Relaxed structures: I4/mmm TiH2(101) on F-43m BeS(110)

12 cells of TiH2(101) on 6 of BeS(110), with [010] along [001]; the film is strained by +1.5% and −1.7% in the plane and +0.0% along its normal. The learned potential PET-MAD placed the film on the substrate, for up to three pairs of terminations. DFT then relaxed up to 6 Å on each side of the interface, with the rest of the substrate held and the rest of the film rigid, and the same atoms of each slab alone.

The interface (66 Be, 96 H, 66 S and 48 Ti atoms), relaxed in r2SCAN+rVV10:
276
Lattice="0 9.7294 0 -10.3196 0 0 0 0 43.2" pbc="T T F"
S -8.602 3.59 7.525
S -5.162 3.59 7.525
S -1.722 3.59 7.525
S -8.602 8.455 7.525
S -5.162 8.455 7.525
S -1.722 8.455 7.525
Be -6.882 4.526 8.016
Be -3.442 4.526 8.016
Be -0.002 4.526 8.016
Be -6.882 9.39 8.016
Be -3.442 9.39 8.016
Be -0.002 9.39 8.016
S -10.318 1.22 9.333
S -6.878 1.22 9.333
S -3.438 1.22 9.333
Be -8.598 2.434 9.275
Be -5.158 2.434 9.275
Be -1.718 2.434 9.275
S -10.318 6.085 9.333
S -6.878 6.085 9.333
S -3.438 6.085 9.333
Be -8.598 7.299 9.275
Be -5.158 7.299 9.275
Be -1.718 7.299 9.275
S -8.599 3.641 11.031
S -5.159 3.641 11.031
S -1.72 3.641 11.031
S -8.599 8.506 11.031
S -5.159 8.506 11.031
S -1.72 8.506 11.031
Be -6.879 4.861 11.061
Be -3.439 4.861 11.061
Be 0.001 4.861 11.061
Be -6.879 9.726 11.061
Be -3.439 9.726 11.061
Be 0.001 9.726 11.061
S -6.88 1.216 12.754
S -3.44 1.216 12.754
S 0 1.216 12.754
Be -8.6 2.432 12.754
Be -5.16 2.432 12.754
Be -1.72 2.432 12.754
S -6.88 6.081 12.754
S -3.44 6.081 12.754
S 0 6.081 12.754
Be -8.6 7.297 12.754
Be -5.16 7.297 12.754
Be -1.72 7.297 12.754
Be -6.88 0 14.474
Be -3.44 0 14.474
Be 0 0 14.474
S -8.6 3.649 14.474
S -5.16 3.649 14.474
S -1.72 3.649 14.474
Be -6.88 4.865 14.474
Be -3.44 4.865 14.474
Be 0 4.865 14.474
S -8.6 8.513 14.474
S -5.16 8.513 14.474
S -1.72 8.513 14.474
S -6.88 1.216 16.194
S -3.44 1.216 16.194
S 0 1.216 16.194
Be -8.6 2.432 16.194
Be -5.16 2.432 16.194
Be -1.72 2.432 16.194
S -6.88 6.081 16.194
S -3.44 6.081 16.194
S 0 6.081 16.194
Be -8.6 7.297 16.194
Be -5.16 7.297 16.194
Be -1.72 7.297 16.194
Be -6.88 0 17.914
Be -3.44 0 17.914
Be 0 0 17.914
S -8.6 3.649 17.914
S -5.16 3.649 17.914
S -1.72 3.649 17.914
Be -6.88 4.865 17.914
Be -3.44 4.865 17.914
Be 0 4.865 17.914
S -8.6 8.513 17.914
S -5.16 8.513 17.914
S -1.72 8.513 17.914
S -6.88 1.216 19.634
S -3.44 1.216 19.634
S 0 1.216 19.634
Be -8.6 2.432 19.634
Be -5.16 2.432 19.634
Be -1.72 2.432 19.634
S -6.88 6.081 19.634
S -3.44 6.081 19.634
S 0 6.081 19.634
Be -8.6 7.297 19.634
Be -5.16 7.297 19.634
Be -1.72 7.297 19.634
S -5.154 3.665 21.337
S -1.71 3.666 21.334
Be -6.881 4.873 21.346
S -5.155 8.513 21.347
S -1.712 8.506 21.346
Be -6.874 9.728 21.344
S -8.596 3.655 21.358
Be -10.306 4.881 21.378
Be -3.433 4.871 21.356
S -8.595 8.514 21.364
Be -10.318 9.727 21.35
Be -3.43 9.723 21.35
S -6.852 1.27 23.042
Be -5.122 2.442 23.037
Be -1.722 2.424 23.018
S -3.422 1.228 23.061
S -0.011 1.234 23.063
Be -8.606 2.425 23.073
S -10.299 6.088 23.136
S -6.88 6.115 23.084
S -3.432 6.084 23.083
Be -8.624 7.324 23.117
Be -5.109 7.287 23.061
Be -1.714 7.264 23.05
Be -6.881 4.697 24.542
Be -6.797 9.645 24.554
S -5.13 3.633 24.749
S -1.744 3.692 24.659
S -1.726 8.443 24.732
S -5.108 8.544 24.723
Be -3.374 9.698 24.724
Be -0.083 9.662 24.684
S -8.615 3.582 24.816
Be -3.427 4.812 24.761
Be -0.022 4.772 24.794
S -8.561 8.658 24.769
H -0.303 0.528 26.069
H -3.463 0.884 26.121
H -0.819 5.948 26.317
H -3.518 4.701 26.43
H -6.201 5.944 26.538
H -8.572 1.17 26.64
H -3.588 7.525 26.637
H -6.28 2.683 26.797
H -0.847 2.675 26.767
H -6.279 9.331 26.797
H -8.758 7.474 26.895
H -8.7 4.533 26.976
Ti -1.736 4.348 27.098
Ti -4.473 2.744 27.167
Ti -1.815 7.578 27.159
Ti -9.466 9.248 27.231
Ti -4.436 9.23 27.183
Ti -1.777 1.11 27.335
Ti -9.422 2.83 27.321
Ti -4.407 6.043 27.443
Ti -7.003 7.602 27.383
Ti -6.959 4.37 27.462
Ti -9.648 6.01 27.54
Ti -6.95 1.14 27.565
H -2.637 2.764 27.75
H -2.575 9.203 27.815
H -5.103 1.133 27.907
H -5.125 4.351 27.927
H -2.546 5.978 27.886
H -5.202 7.663 27.941
H -0.086 7.713 27.862
H -10.285 1.138 27.972
H -0.058 4.341 27.99
H -7.778 6.005 28.049
H -7.773 9.215 28.031
H -7.735 2.779 28.062
H -4.244 2.775 29.136
H -1.694 4.356 29.128
H -1.688 7.647 29.13
H -4.255 9.244 29.148
H -1.679 1.147 29.18
H -9.42 2.78 29.246
H -9.434 9.243 29.199
H -6.816 4.394 29.312
H -4.233 6.013 29.263
H -6.832 7.655 29.26
H -6.816 1.145 29.37
H -9.421 6.014 29.355
Ti -2.48 2.775 29.832
Ti -2.43 6.004 29.833
Ti -2.483 9.25 29.827
Ti -10.21 1.146 29.868
Ti -5.002 1.148 29.874
Ti -7.659 2.79 29.944
Ti -10.26 4.378 29.892
Ti -5.024 4.376 29.894
Ti -7.609 6.027 29.926
Ti -10.254 7.65 29.873
Ti -5.041 7.656 29.891
Ti -7.671 9.248 29.924
H -3.228 1.148 30.499
H -8.438 1.152 30.528
H -5.824 2.761 30.511
H -0.704 2.752 30.5
H -8.446 4.412 30.527
H -3.233 4.395 30.491
H -5.808 6.017 30.524
H -0.685 6.02 30.524
H -8.451 7.631 30.52
H -3.239 7.627 30.495
H -5.835 9.272 30.506
H -0.704 9.271 30.501
H -10.048 1.155 31.785
H -4.888 1.155 31.785
H -7.468 2.777 31.785
H -2.308 2.777 31.785
H -10.048 4.398 31.785
H -4.888 4.398 31.785
H -7.468 6.02 31.785
H -2.308 6.02 31.785
H -10.048 7.641 31.785
H -4.888 7.641 31.785
H -7.468 9.263 31.785
H -2.308 9.263 31.785
Ti -8.265 1.157 32.406
Ti -3.105 1.157 32.406
Ti -5.685 2.778 32.406
Ti -0.525 2.778 32.406
Ti -8.265 4.4 32.406
Ti -3.105 4.4 32.406
Ti -5.685 6.021 32.406
Ti -0.525 6.021 32.406
Ti -8.265 7.643 32.406
Ti -3.105 7.643 32.406
Ti -5.685 9.264 32.406
Ti -0.525 9.264 32.406
H -6.478 1.154 33.065
H -1.319 1.154 33.065
H -9.058 2.776 33.065
H -3.898 2.776 33.065
H -6.478 4.397 33.065
H -1.319 4.397 33.065
H -9.058 6.019 33.065
H -3.898 6.019 33.065
H -6.478 7.641 33.065
H -1.319 7.641 33.065
H -9.058 9.262 33.065
H -3.898 9.262 33.065
H -8.184 1.157 34.315
H -3.024 1.157 34.315
H -5.604 2.779 34.315
H -0.444 2.779 34.315
H -8.184 4.4 34.315
H -3.024 4.4 34.315
H -5.604 6.022 34.315
H -0.444 6.022 34.315
H -8.184 7.644 34.315
H -3.024 7.644 34.315
H -5.604 9.265 34.315
H -0.444 9.265 34.315
Ti -6.396 1.158 34.908
Ti -1.236 1.158 34.908
Ti -8.976 2.779 34.908
Ti -3.816 2.779 34.908
Ti -6.396 4.401 34.908
Ti -1.236 4.401 34.908
Ti -8.976 6.022 34.908
Ti -3.816 6.022 34.908
Ti -6.396 7.644 34.908
Ti -1.236 7.644 34.908
Ti -8.976 9.266 34.908
Ti -3.816 9.266 34.908
H -9.807 1.159 35.701
H -4.647 1.159 35.701
H -7.227 2.78 35.701
H -2.067 2.78 35.701
H -9.807 4.402 35.701
H -4.647 4.402 35.701
H -7.227 6.024 35.701
H -2.067 6.024 35.701
H -9.807 7.645 35.701
H -4.647 7.645 35.701
H -7.227 9.267 35.701
H -2.067 9.267 35.701

The strained slab of I4/mmm TiH2(101) alone (96 H and 48 Ti atoms), relaxed in r2SCAN+rVV10:
144
Lattice="0 9.7294 0 -10.3196 0 0 0 0 22.4" pbc="T T F"
H -8.759 1.185 6.547
H -3.599 1.185 6.546
H -6.179 2.806 6.547
H -1.02 2.806 6.546
H -8.759 4.428 6.546
H -3.599 4.428 6.546
H -6.179 6.049 6.546
H -1.019 6.05 6.546
H -8.759 7.671 6.546
H -3.599 7.671 6.546
H -6.179 9.293 6.547
H -1.019 9.293 6.546
Ti -7.013 1.185 7.393
Ti -1.854 1.185 7.392
Ti -9.594 2.806 7.393
Ti -4.433 2.806 7.392
Ti -7.013 4.428 7.392
Ti -1.854 4.428 7.392
Ti -9.593 6.05 7.392
Ti -4.434 6.049 7.392
Ti -7.013 7.671 7.392
Ti -1.854 7.671 7.392
Ti -9.594 9.293 7.392
Ti -4.433 9.293 7.392
H -5.223 1.185 7.974
H -0.064 1.185 7.974
H -7.803 2.806 7.974
H -2.643 2.806 7.974
H -5.223 4.428 7.974
H -0.064 4.428 7.974
H -7.803 6.049 7.974
H -2.643 6.049 7.974
H -5.223 7.671 7.974
H -0.064 7.671 7.974
H -7.803 9.292 7.974
H -2.643 9.292 7.974
H -6.894 1.183 9.259
H -1.734 1.183 9.259
H -9.474 2.805 9.259
H -4.314 2.805 9.259
H -6.894 4.426 9.259
H -1.735 4.427 9.259
H -9.474 6.048 9.259
H -4.314 6.048 9.259
H -6.894 7.67 9.259
H -1.734 7.67 9.259
H -9.474 9.291 9.259
H -4.314 9.291 9.259
Ti -10.269 1.183 9.931
Ti -5.109 1.183 9.931
Ti -7.689 2.805 9.931
Ti -2.529 2.805 9.931
Ti -10.269 4.426 9.931
Ti -5.109 4.426 9.931
Ti -7.689 6.048 9.931
Ti -2.529 6.048 9.931
Ti -10.269 7.669 9.931
Ti -5.109 7.669 9.931
Ti -7.689 9.291 9.931
Ti -2.529 9.291 9.931
H -8.479 1.183 10.557
H -3.319 1.183 10.556
H -5.899 2.805 10.557
H -0.739 2.805 10.557
H -8.479 4.426 10.557
H -3.319 4.426 10.556
H -5.899 6.048 10.557
H -0.74 6.048 10.556
H -8.479 7.669 10.557
H -3.319 7.669 10.556
H -5.899 9.291 10.557
H -0.739 9.291 10.557
H -10.111 1.181 11.831
H -4.951 1.181 11.831
H -7.531 2.803 11.831
H -2.371 2.803 11.831
H -10.111 4.424 11.831
H -4.951 4.424 11.831
H -7.531 6.046 11.831
H -2.371 6.046 11.831
H -10.111 7.667 11.831
H -4.951 7.667 11.831
H -7.531 9.289 11.831
H -2.371 9.289 11.831
Ti -8.328 1.183 12.452
Ti -3.168 1.183 12.452
Ti -5.748 2.804 12.452
Ti -0.588 2.804 12.452
Ti -8.328 4.426 12.452
Ti -3.168 4.426 12.452
Ti -5.748 6.047 12.452
Ti -0.588 6.047 12.452
Ti -8.328 7.669 12.452
Ti -3.168 7.669 12.452
Ti -5.748 9.291 12.452
Ti -0.588 9.291 12.452
H -6.541 1.18 13.111
H -1.381 1.18 13.111
H -9.121 2.802 13.111
H -3.961 2.802 13.111
H -6.541 4.423 13.111
H -1.381 4.423 13.111
H -9.121 6.045 13.111
H -3.961 6.045 13.111
H -6.541 7.667 13.111
H -1.381 7.667 13.111
H -9.121 9.288 13.111
H -3.961 9.288 13.111
H -8.246 1.183 14.361
H -3.087 1.183 14.361
H -5.666 2.805 14.361
H -0.507 2.805 14.361
H -8.246 4.426 14.361
H -3.087 4.426 14.361
H -5.666 6.048 14.361
H -0.507 6.048 14.361
H -8.246 7.67 14.361
H -3.087 7.67 14.361
H -5.666 9.291 14.361
H -0.507 9.291 14.361
Ti -6.459 1.184 14.954
Ti -1.299 1.184 14.954
Ti -9.039 2.805 14.954
Ti -3.879 2.805 14.954
Ti -6.459 4.427 14.954
Ti -1.299 4.427 14.954
Ti -9.039 6.048 14.954
Ti -3.879 6.048 14.954
Ti -6.459 7.67 14.954
Ti -1.299 7.67 14.954
Ti -9.039 9.292 14.954
Ti -3.879 9.292 14.954
H -9.87 1.185 15.746
H -4.71 1.185 15.746
H -7.29 2.806 15.746
H -2.13 2.806 15.746
H -9.87 4.428 15.746
H -4.71 4.428 15.746
H -7.29 6.05 15.746
H -2.13 6.05 15.746
H -9.87 7.671 15.746
H -4.71 7.671 15.746
H -7.29 9.293 15.746
H -2.13 9.293 15.746
